Crystal record: K2CdGeSe3S (Cmm2)

This crystal was derived from K2CdGeSe4 (I-42m; itself a constructed crystal) by replacing 25% of the Se by S in an ordered pattern, then rearranging the S and Se atoms into a pattern of space group Cmm2.

VASP relaxed the cell in HSE06, with PBE PAW potentials (S, K_sv, Ge_d, Se, Cd), a 500 eV cutoff, Gaussian smearing of 0.02 eV, 25% exact exchange screened at 0.2 1/Å, and energies, forces and stresses corrected to twice the k-points along each axis by r2SCAN's change. A copy was also relaxed with r2SCAN (VASP) and the machine-learned potential PET-OMat-S.

Computing times, on virtual CPUs of a shared Intel Xeon server
Method | k-points | One run
HSE06 (VASP) | 3×2×2 | not given
r2SCAN (VASP) | 4×3×3 | not given
TASK (GPAW) | 4×3×3 | 6.7 min on 4 CPUs
Hartree-Fock (VASP) | 2×2×2 | not given
PET-OMat-S | n/a | under 1 s on 1 CPU
One run is the wall time to compute the 16-atom cell from scratch, at fixed geometry with those k-points, plus any analysis of its bands, orbitals and charges, which differs between methods. Semilocal runs correct the energies, forces and stresses of HSE06 (VASP) for a coarse k-mesh, and a single run's time leaves them out.

The formation energy's elemental references include the S8 molecule. The HSE06 k-mesh is coarse, which can put its gap about 0.05 eV off.

The crystal is orthorhombic, Cmm2 (No. 35), with a = 11.362 Å, b = 11.420 Å, c = 6.812 Å. Its sites are K 4c (1/4, 1/4, 0.994), 4c (1/4, 1/4, 0.490); Ge 2b (0, 1/2, 0.491), 2a (0, 0, 0.995); S 4e (0, 0.3470, 0.286); Se 4e (0, 0.1636, 0.780), 4d (0.3378, 0, 0.712), 4d (0.1637, 0, 0.211); Cd 2b (0, 1/2, 0.002), 2a (0, 0, 0.496).

Method | Band gap (eV) | Formation energy (eV/atom) | Volume per atom (Å³) | Bulk modulus (GPa)
HSE06 | 2.95 | −0.912 | 27.62 | n/a
r2SCAN | 2.26 | −0.973 | 27.07 | n/a
PET-OMat-S | n/a | −0.815 | 28.32 | 20

In HSE06 the gap is direct in this ordered cell; the valence edge is mainly Se p; the conduction edge is mainly Se p and Ge s. Hartree-Fock typically makes a semiconductor's gap 5.9 eV too wide. Hartree-Fock in the program VASP disagrees on the band gap, giving 9.07 eV.

At 0 K, PET-OMat-S finds no imaginary vibration in a supercell of 32 atoms.